Relaxed structures from a DFT study of aniline adsorbed on bare TiN(100)

They can include metastable forms and reference structures, such as a clean host or a free molecule. Learned potentials proposed many of the starting structures, and made any amorphous part.

A slab (C6H7N53Ti52), relaxed in r2SCAN+rVV10 with the first 52 atoms held:
118
Lattice="10.77 0 0 0 10.77 0 0 0 27" pbc="T T F"
N 0 0 5
Ti 2.071 0.414 5
N 4.142 0.828 5
Ti 6.213 1.243 5
N 8.285 1.657 5
Ti 10.356 2.071 5
N 1.657 2.485 5
Ti 3.728 2.9 5
N 5.799 3.314 5
Ti 7.87 3.728 5
N 9.941 4.142 5
Ti 1.243 4.557 5
N 3.314 4.971 5
Ti 5.385 5.385 5
N 7.456 5.799 5
Ti 9.527 6.213 5
N 0.828 6.628 5
Ti 2.9 7.042 5
N 4.971 7.456 5
Ti 7.042 7.87 5
N 9.113 8.285 5
Ti 0.414 8.699 5
N 2.485 9.113 5
Ti 4.557 9.527 5
N 6.628 9.941 5
Ti 8.699 10.356 5
Ti 0 0 7.112
N 2.071 0.414 7.112
Ti 4.142 0.828 7.112
N 6.213 1.243 7.112
Ti 8.285 1.657 7.112
N 10.356 2.071 7.112
Ti 1.657 2.485 7.112
N 3.728 2.9 7.112
Ti 5.799 3.314 7.112
N 7.87 3.728 7.112
Ti 9.941 4.142 7.112
N 1.243 4.557 7.112
Ti 3.314 4.971 7.112
N 5.385 5.385 7.112
Ti 7.456 5.799 7.112
N 9.527 6.213 7.112
Ti 0.828 6.628 7.112
N 2.9 7.042 7.112
Ti 4.971 7.456 7.112
N 7.042 7.87 7.112
Ti 9.113 8.285 7.112
N 0.414 8.699 7.112
Ti 2.485 9.113 7.112
N 4.557 9.527 7.112
Ti 6.628 9.941 7.112
N 8.699 10.356 7.112
N -0.001 0.002 9.24
Ti 2.071 0.412 9.219
N 4.143 0.829 9.237
Ti 6.213 1.245 9.218
N 8.284 1.658 9.239
Ti 10.353 2.084 9.228
N 1.656 2.485 9.239
Ti 3.726 2.901 9.218
N 5.802 3.316 9.241
Ti 7.884 3.736 9.235
N 9.941 4.143 9.234
Ti 1.227 4.556 9.235
N 3.311 4.971 9.242
Ti 5.39 5.386 9.223
N 7.457 5.799 9.24
Ti 9.527 6.202 9.225
N 0.828 6.626 9.238
Ti 2.899 7.041 9.221
N 4.972 7.455 9.239
Ti 7.047 7.867 9.226
N 9.113 8.283 9.239
Ti 0.411 8.694 9.224
N 2.484 9.112 9.238
Ti 4.557 9.526 9.219
N 6.629 9.941 9.237
Ti 8.7 10.354 9.22
Ti 4.146 0.828 11.228
Ti 8.279 1.647 11.225
Ti 1.665 2.479 11.225
Ti 5.796 3.315 11.229
Ti 3.315 4.971 11.23
Ti 7.46 5.808 11.246
Ti 0.824 6.632 11.233
Ti 4.968 7.455 11.227
Ti 9.113 8.291 11.244
Ti 2.486 9.114 11.228
Ti 6.628 9.939 11.226
Ti 10.768 10.769 11.228
Ti 9.944 4.134 11.293
N 9.525 6.223 11.318
N 2.074 0.413 11.384
N 6.211 1.241 11.384
N 10.359 2.06 11.39
N 3.729 2.897 11.385
N 7.863 3.721 11.388
N 1.252 4.557 11.393
N 5.383 5.386 11.393
N 2.901 7.044 11.389
N 7.036 7.876 11.364
N 0.418 8.703 11.377
N 4.557 9.528 11.386
N 8.697 10.359 11.389
N 9.938 4.153 13.667
H 9.286 3.425 13.931
H 0.114 3.898 13.924
H 7.457 4.981 14.121
C 9.56 5.442 14.093
C 8.204 5.764 14.205
H 0.811 6.175 14.173
C 10.527 6.435 14.237
C 7.825 7.087 14.393
C 10.135 7.758 14.413
H 6.773 7.336 14.456
C 8.786 8.097 14.469
H 0.122 8.53 14.485
H 8.486 9.13 14.596

A slab (C6H7N53Ti52), relaxed in r2SCAN+rVV10 with the first 52 atoms held:
118
Lattice="10.77 0 0 0 10.77 0 0 0 27" pbc="T T F"
N 0 0 5
Ti 2.071 0.414 5
N 4.142 0.828 5
Ti 6.213 1.243 5
N 8.285 1.657 5
Ti 10.356 2.071 5
N 1.657 2.485 5
Ti 3.728 2.9 5
N 5.799 3.314 5
Ti 7.87 3.728 5
N 9.941 4.142 5
Ti 1.243 4.557 5
N 3.314 4.971 5
Ti 5.385 5.385 5
N 7.456 5.799 5
Ti 9.527 6.213 5
N 0.828 6.628 5
Ti 2.9 7.042 5
N 4.971 7.456 5
Ti 7.042 7.87 5
N 9.113 8.285 5
Ti 0.414 8.699 5
N 2.485 9.113 5
Ti 4.557 9.527 5
N 6.628 9.941 5
Ti 8.699 10.356 5
Ti 0 0 7.112
N 2.071 0.414 7.112
Ti 4.142 0.828 7.112
N 6.213 1.243 7.112
Ti 8.285 1.657 7.112
N 10.356 2.071 7.112
Ti 1.657 2.485 7.112
N 3.728 2.9 7.112
Ti 5.799 3.314 7.112
N 7.87 3.728 7.112
Ti 9.941 4.142 7.112
N 1.243 4.557 7.112
Ti 3.314 4.971 7.112
N 5.385 5.385 7.112
Ti 7.456 5.799 7.112
N 9.527 6.213 7.112
Ti 0.828 6.628 7.112
N 2.9 7.042 7.112
Ti 4.971 7.456 7.112
N 7.042 7.87 7.112
Ti 9.113 8.285 7.112
N 0.414 8.699 7.112
Ti 2.485 9.113 7.112
N 4.557 9.527 7.112
Ti 6.628 9.941 7.112
N 8.699 10.356 7.112
N 0 -0.001 9.237
Ti 2.071 0.417 9.219
N 4.143 0.827 9.241
Ti 6.212 1.244 9.22
N 8.283 1.658 9.237
Ti 10.355 2.072 9.219
N 1.658 2.487 9.238
Ti 3.731 2.903 9.223
N 5.799 3.316 9.239
Ti 7.865 3.732 9.226
N 9.94 4.144 9.239
Ti 1.243 4.557 9.22
N 3.315 4.972 9.237
Ti 5.387 5.397 9.226
N 7.455 5.799 9.24
Ti 9.522 6.213 9.224
N 0.831 6.628 9.242
Ti 2.915 7.043 9.234
N 4.971 7.456 9.234
Ti 7.029 7.862 9.235
N 9.11 8.283 9.241
Ti 0.416 8.698 9.219
N 2.486 9.113 9.239
Ti 4.559 9.514 9.229
N 6.628 9.94 9.239
Ti 8.699 10.353 9.219
Ti 10.767 0.001 11.228
Ti 4.144 0.83 11.229
Ti 8.284 1.659 11.226
Ti 1.657 2.485 11.228
Ti 5.799 3.308 11.243
Ti 9.944 4.143 11.227
Ti 3.316 4.966 11.23
Ti 0.827 6.627 11.23
Ti 9.116 8.284 11.229
Ti 2.477 9.119 11.226
Ti 6.633 9.951 11.225
N 5.386 5.376 11.319
Ti 7.453 5.79 11.251
Ti 4.968 7.463 11.294
N 2.069 0.416 11.384
N 6.215 1.24 11.388
N 10.355 2.071 11.386
N 3.725 2.897 11.38
N 7.875 3.722 11.362
N 1.241 4.555 11.388
N 9.53 6.213 11.393
N 2.89 7.041 11.393
N 7.05 7.878 11.387
N 0.413 8.701 11.385
N 4.553 9.538 11.391
N 8.701 10.357 11.384
N 4.971 7.428 13.665
H 4.009 7.619 13.918
H 5.571 8.196 13.937
C 5.429 6.165 14.094
H 7.502 6.749 14.094
H 3.457 5.312 14.194
C 6.803 5.923 14.193
C 4.526 5.117 14.255
C 4.998 3.821 14.442
C 7.262 4.628 14.398
H 4.288 3.007 14.529
C 6.364 3.565 14.497
H 8.329 4.445 14.458
H 6.728 2.554 14.634

A slab (C6H7N53Ti52), relaxed in r2SCAN+rVV10 with the first 52 atoms held:
118
Lattice="10.77 0 0 0 10.77 0 0 0 27" pbc="T T F"
N 0 0 5
Ti 2.071 0.414 5
N 4.142 0.828 5
Ti 6.213 1.243 5
N 8.285 1.657 5
Ti 10.356 2.071 5
N 1.657 2.485 5
Ti 3.728 2.9 5
N 5.799 3.314 5
Ti 7.87 3.728 5
N 9.941 4.142 5
Ti 1.243 4.557 5
N 3.314 4.971 5
Ti 5.385 5.385 5
N 7.456 5.799 5
Ti 9.527 6.213 5
N 0.828 6.628 5
Ti 2.9 7.042 5
N 4.971 7.456 5
Ti 7.042 7.87 5
N 9.113 8.285 5
Ti 0.414 8.699 5
N 2.485 9.113 5
Ti 4.557 9.527 5
N 6.628 9.941 5
Ti 8.699 10.356 5
Ti 0 0 7.112
N 2.071 0.414 7.112
Ti 4.142 0.828 7.112
N 6.213 1.243 7.112
Ti 8.285 1.657 7.112
N 10.356 2.071 7.112
Ti 1.657 2.485 7.112
N 3.728 2.9 7.112
Ti 5.799 3.314 7.112
N 7.87 3.728 7.112
Ti 9.941 4.142 7.112
N 1.243 4.557 7.112
Ti 3.314 4.971 7.112
N 5.385 5.385 7.112
Ti 7.456 5.799 7.112
N 9.527 6.213 7.112
Ti 0.828 6.628 7.112
N 2.9 7.042 7.112
Ti 4.971 7.456 7.112
N 7.042 7.87 7.112
Ti 9.113 8.285 7.112
N 0.414 8.699 7.112
Ti 2.485 9.113 7.112
N 4.557 9.527 7.112
Ti 6.628 9.941 7.112
N 8.699 10.356 7.112
N 0 0 9.234
Ti 2.059 0.415 9.225
N 4.14 0.828 9.239
Ti 6.212 1.242 9.22
N 8.286 1.657 9.239
Ti 10.364 2.058 9.235
N 1.657 2.484 9.24
Ti 3.725 2.894 9.226
N 5.799 3.313 9.237
Ti 7.873 3.728 9.219
N 9.944 4.139 9.241
Ti 1.243 4.552 9.223
N 3.313 4.969 9.239
Ti 5.384 5.384 9.219
N 7.457 5.799 9.237
Ti 9.529 6.215 9.218
N 0.828 6.63 9.242
Ti 2.899 7.043 9.221
N 4.969 7.457 9.238
Ti 7.039 7.87 9.219
N 9.113 8.286 9.239
Ti 0.414 8.714 9.234
N 2.484 9.114 9.238
Ti 4.553 9.531 9.224
N 6.63 9.942 9.24
Ti 8.712 10.358 9.229
Ti 4.149 0.828 11.244
Ti 8.275 1.663 11.225
Ti 1.666 2.482 11.247
Ti 5.797 3.313 11.226
Ti 9.943 4.145 11.229
Ti 3.313 4.974 11.227
Ti 7.455 5.796 11.228
Ti 0.829 6.626 11.23
Ti 4.971 7.456 11.228
Ti 9.107 8.276 11.225
Ti 2.49 9.116 11.232
Ti 6.627 9.943 11.228
N 2.08 0.416 11.318
Ti 10.762 10.767 11.293
N 6.217 1.245 11.389
N 10.349 2.078 11.388
N 3.734 2.905 11.363
N 7.869 3.73 11.384
N 1.243 4.558 11.393
N 5.385 5.385 11.386
N 9.525 6.212 11.385
N 2.902 7.041 11.389
N 7.041 7.868 11.384
N 0.415 8.689 11.392
N 4.56 9.524 11.378
N 8.688 10.352 11.39
N 0.019 10.759 13.667
H 10.046 0.621 13.94
H 10.558 9.805 13.915
C 1.3 0.393 14.092
H 0.797 2.487 14.117
C 1.596 1.755 14.202
H 2.074 9.158 14.172
C 2.313 10.217 14.236
C 2.91 2.161 14.392
C 3.628 10.636 14.412
C 3.939 1.222 14.469
H 3.137 3.219 14.455
H 4.415 9.895 14.485
H 4.965 1.544 14.596

A slab (C6H7N53Ti52), relaxed in r2SCAN+rVV10 with the first 52 atoms held:
118
Lattice="10.77 0 0 0 10.77 0 0 0 27" pbc="T T F"
N 0 0 5
Ti 2.071 0.414 5
N 4.142 0.828 5
Ti 6.213 1.243 5
N 8.285 1.657 5
Ti 10.356 2.071 5
N 1.657 2.485 5
Ti 3.728 2.9 5
N 5.799 3.314 5
Ti 7.87 3.728 5
N 9.941 4.142 5
Ti 1.243 4.557 5
N 3.314 4.971 5
Ti 5.385 5.385 5
N 7.456 5.799 5
Ti 9.527 6.213 5
N 0.828 6.628 5
Ti 2.9 7.042 5
N 4.971 7.456 5
Ti 7.042 7.87 5
N 9.113 8.285 5
Ti 0.414 8.699 5
N 2.485 9.113 5
Ti 4.557 9.527 5
N 6.628 9.941 5
Ti 8.699 10.356 5
Ti 0 0 7.112
N 2.071 0.414 7.112
Ti 4.142 0.828 7.112
N 6.213 1.243 7.112
Ti 8.285 1.657 7.112
N 10.356 2.071 7.112
Ti 1.657 2.485 7.112
N 3.728 2.9 7.112
Ti 5.799 3.314 7.112
N 7.87 3.728 7.112
Ti 9.941 4.142 7.112
N 1.243 4.557 7.112
Ti 3.314 4.971 7.112
N 5.385 5.385 7.112
Ti 7.456 5.799 7.112
N 9.527 6.213 7.112
Ti 0.828 6.628 7.112
N 2.9 7.042 7.112
Ti 4.971 7.456 7.112
N 7.042 7.87 7.112
Ti 9.113 8.285 7.112
N 0.414 8.699 7.112
Ti 2.485 9.113 7.112
N 4.557 9.527 7.112
Ti 6.628 9.941 7.112
N 8.699 10.356 7.112
N 0.003 -0.001 9.242
Ti 2.053 0.394 9.234
N 4.139 0.823 9.242
Ti 6.219 1.237 9.224
N 8.289 1.653 9.24
Ti 10.362 2.054 9.221
N 1.657 2.484 9.242
Ti 3.728 2.895 9.223
N 5.8 3.312 9.237
Ti 7.872 3.729 9.222
N 9.943 4.142 9.24
Ti 1.239 4.575 9.221
N 3.311 4.973 9.242
Ti 5.379 5.387 9.221
N 7.46 5.802 9.24
Ti 9.55 6.231 9.226
Ti 2.873 7.052 9.235
N 4.967 7.457 9.243
Ti 7.053 7.876 9.226
N 9.116 8.282 9.249
Ti 0.415 8.695 9.209
Ti 4.548 9.523 9.231
N 6.634 9.939 9.246
Ti 8.728 10.345 9.228
N 0.826 6.631 9.251
N 2.485 9.113 9.253
Ti 4.15 0.824 11.229
Ti 8.29 1.654 11.229
Ti 1.655 2.476 11.229
Ti 5.801 3.312 11.228
Ti 9.941 4.147 11.225
Ti 3.312 4.97 11.232
Ti 7.451 5.797 11.225
Ti 4.973 7.461 11.23
N 0.414 8.711 11.207
Ti 6.641 9.938 11.242
N 9.514 6.186 11.337
Ti 9.127 8.273 11.325
Ti 2.467 9.115 11.317
N 8.694 10.361 11.327
N 2.082 0.436 11.351
N 6.219 1.242 11.385
N 10.356 2.071 11.378
N 3.731 2.898 11.381
N 7.87 3.726 11.382
N 1.243 4.557 11.389
N 5.385 5.382 11.383
Ti 0.83 6.635 11.424
N 2.913 7.027 11.36
N 7.047 7.866 11.389
N 4.558 9.526 11.395
Ti 10.767 10.759 11.406
C 0.48 7.331 13.554
C 0.119 10.253 13.646
C 9.908 7.973 13.729
C 1.589 8.244 13.813
C 1.437 9.602 13.817
C 9.782 9.339 13.915
H 2.562 7.822 14.048
H 0.57 6.383 14.096
H 9.087 7.344 14.067
H 2.284 10.234 14.07
H 0.03 0.435 14.175
N 8.576 9.891 14.329
H 8.645 0.045 14.722
H 7.979 9.277 14.86

A slab (C6H7N53Ti52), relaxed in rev-vdW-DF2 with the first 52 atoms held:
118
Lattice="10.7851 0 0 0 10.7851 0 0 0 27.0378" pbc="T T F"
N 0 0 5.007
Ti 2.074 0.415 5.007
N 4.148 0.829 5.007
Ti 6.222 1.245 5.007
N 8.297 1.659 5.007
Ti 10.37 2.074 5.007
N 1.659 2.489 5.007
Ti 3.733 2.904 5.007
N 5.807 3.319 5.007
Ti 7.881 3.733 5.007
N 9.955 4.148 5.007
Ti 1.245 4.563 5.007
N 3.319 4.978 5.007
Ti 5.393 5.393 5.007
N 7.466 5.807 5.007
Ti 9.54 6.222 5.007
N 0.829 6.637 5.007
Ti 2.904 7.052 5.007
N 4.978 7.466 5.007
Ti 7.052 7.881 5.007
N 9.126 8.297 5.007
Ti 0.415 8.711 5.007
N 2.489 9.126 5.007
Ti 4.563 9.54 5.007
N 6.637 9.955 5.007
Ti 8.711 10.37 5.007
Ti 0 0 7.122
N 2.074 0.415 7.122
Ti 4.148 0.829 7.122
N 6.222 1.245 7.122
Ti 8.297 1.659 7.122
N 10.37 2.074 7.122
Ti 1.659 2.489 7.122
N 3.733 2.904 7.122
Ti 5.807 3.319 7.122
N 7.881 3.733 7.122
Ti 9.955 4.148 7.122
N 1.245 4.563 7.122
Ti 3.319 4.978 7.122
N 5.393 5.393 7.122
Ti 7.466 5.807 7.122
N 9.54 6.222 7.122
Ti 0.829 6.637 7.122
N 2.904 7.052 7.122
Ti 4.978 7.466 7.122
N 7.052 7.881 7.122
Ti 9.126 8.297 7.122
N 0.415 8.711 7.122
Ti 2.489 9.126 7.122
N 4.563 9.54 7.122
Ti 6.637 9.955 7.122
N 8.711 10.37 7.122
Ti 2.074 0.417 9.229
Ti 6.221 1.245 9.229
Ti 10.37 2.075 9.229
Ti 3.735 2.906 9.231
Ti 7.877 3.737 9.235
Ti 1.244 4.563 9.229
N 3.319 4.979 9.25
Ti 5.394 5.405 9.237
Ti 9.535 6.222 9.233
Ti 2.919 7.053 9.243
N 4.978 7.466 9.246
Ti 7.038 7.873 9.245
Ti 0.417 8.71 9.228
Ti 4.566 9.527 9.239
Ti 8.711 10.368 9.228
N 0 -0.001 9.251
N 4.149 0.827 9.254
N 8.295 1.66 9.251
N 1.66 2.49 9.252
N 5.807 3.321 9.251
N 9.954 4.149 9.252
N 7.466 5.807 9.252
N 0.832 6.637 9.255
N 9.123 8.294 9.254
N 2.49 9.126 9.252
N 6.637 9.954 9.253
Ti 10.782 0.001 11.243
Ti 4.149 0.831 11.245
Ti 8.295 1.662 11.241
Ti 1.659 2.488 11.244
Ti 9.958 4.149 11.242
Ti 3.319 4.971 11.241
Ti 0.828 6.637 11.245
Ti 9.128 8.296 11.243
Ti 2.481 9.132 11.242
Ti 6.643 9.965 11.241
Ti 5.806 3.314 11.252
N 5.393 5.383 11.342
Ti 7.466 5.798 11.264
Ti 4.975 7.47 11.307
N 2.072 0.416 11.398
N 6.224 1.243 11.402
N 10.37 2.074 11.4
N 3.731 2.902 11.397
N 7.884 3.728 11.379
N 1.243 4.561 11.402
N 9.543 6.222 11.406
N 2.894 7.05 11.407
N 7.059 7.889 11.4
N 0.414 8.713 11.399
N 4.56 9.55 11.406
N 8.713 10.372 11.398
N 4.979 7.428 13.682
H 4 7.583 13.937
H 5.547 8.232 13.957
C 5.49 6.184 14.133
H 7.55 6.849 14.109
C 6.878 5.995 14.23
C 4.627 5.101 14.321
H 3.543 5.252 14.257
C 5.149 3.825 14.547
H 8.47 4.581 14.541
C 7.389 4.72 14.476
C 6.53 3.625 14.613
H 4.466 2.981 14.661
H 6.933 2.625 14.781

A slab (C6H7N53Ti52), relaxed in vdW-DF2 with the first 52 atoms held:
118
Lattice="11.0371 0 0 0 11.0371 0 0 0 27.6696" pbc="T T F"
N 0 0 5.124
Ti 2.122 0.424 5.124
N 4.245 0.849 5.124
Ti 6.367 1.274 5.124
N 8.491 1.698 5.124
Ti 10.613 2.122 5.124
N 1.698 2.547 5.124
Ti 3.821 2.972 5.124
N 5.943 3.396 5.124
Ti 8.065 3.821 5.124
N 10.188 4.245 5.124
Ti 1.274 4.67 5.124
N 3.396 5.094 5.124
Ti 5.519 5.519 5.124
N 7.641 5.943 5.124
Ti 9.763 6.367 5.124
N 0.849 6.792 5.124
Ti 2.972 7.217 5.124
N 5.094 7.641 5.124
Ti 7.217 8.065 5.124
N 9.339 8.491 5.124
Ti 0.424 8.915 5.124
N 2.547 9.339 5.124
Ti 4.67 9.763 5.124
N 6.792 10.188 5.124
Ti 8.915 10.613 5.124
Ti 0 0 7.288
N 2.122 0.424 7.288
Ti 4.245 0.849 7.288
N 6.367 1.274 7.288
Ti 8.491 1.698 7.288
N 10.613 2.122 7.288
Ti 1.698 2.547 7.288
N 3.821 2.972 7.288
Ti 5.943 3.396 7.288
N 8.065 3.821 7.288
Ti 10.188 4.245 7.288
N 1.274 4.67 7.288
Ti 3.396 5.094 7.288
N 5.519 5.519 7.288
Ti 7.641 5.943 7.288
N 9.763 6.367 7.288
Ti 0.849 6.792 7.288
N 2.972 7.217 7.288
Ti 5.094 7.641 7.288
N 7.217 8.065 7.288
Ti 9.339 8.491 7.288
N 0.424 8.915 7.288
Ti 2.547 9.339 7.288
N 4.67 9.763 7.288
Ti 6.792 10.188 7.288
N 8.915 10.613 7.288
Ti 2.123 0.426 9.447
Ti 6.367 1.272 9.444
Ti 10.612 2.123 9.447
Ti 3.821 2.973 9.446
Ti 1.271 4.67 9.445
Ti 9.757 6.367 9.449
Ti 0.429 8.914 9.444
Ti 8.915 10.612 9.445
N 0 -0.001 9.478
N 4.247 0.846 9.483
N 8.489 1.699 9.478
N 1.699 2.547 9.479
N 5.942 3.398 9.477
Ti 8.064 3.824 9.453
N 10.187 4.246 9.479
N 3.396 5.095 9.476
Ti 5.52 5.538 9.461
N 7.641 5.943 9.475
N 0.852 6.793 9.483
Ti 2.992 7.22 9.463
N 5.094 7.641 9.474
Ti 7.198 8.058 9.466
N 9.337 8.489 9.48
N 2.549 9.339 9.481
Ti 4.673 9.744 9.463
N 6.792 10.187 9.481
Ti 11.032 0.001 11.514
Ti 4.248 0.851 11.517
Ti 8.489 1.703 11.513
Ti 1.698 2.543 11.514
Ti 5.941 3.393 11.512
Ti 10.193 4.245 11.514
Ti 3.389 5.082 11.505
Ti 7.651 5.935 11.524
Ti 0.847 6.793 11.516
Ti 9.343 8.492 11.511
Ti 2.538 9.347 11.514
Ti 6.8 10.2 11.512
N 8.066 3.818 11.646
N 5.519 5.506 11.613
Ti 5.092 7.637 11.592
N 2.12 0.425 11.653
N 6.37 1.274 11.655
N 10.612 2.123 11.654
N 3.819 2.971 11.656
N 1.272 4.667 11.655
N 9.767 6.368 11.658
N 2.961 7.212 11.663
N 7.228 8.073 11.65
N 0.424 8.918 11.653
N 4.668 9.773 11.665
N 8.916 10.615 11.653
N 5.107 7.573 14.035
H 4.121 7.598 14.289
H 5.537 8.455 14.306
H 7.74 7.341 14.466
C 5.788 6.429 14.582
C 7.189 6.435 14.687
H 3.991 5.253 14.799
C 5.074 5.261 14.882
C 7.865 5.271 15.073
H 8.946 5.285 15.144
C 5.758 4.1 15.259
C 7.155 4.097 15.351
H 5.197 3.199 15.474
H 7.682 3.194 15.633
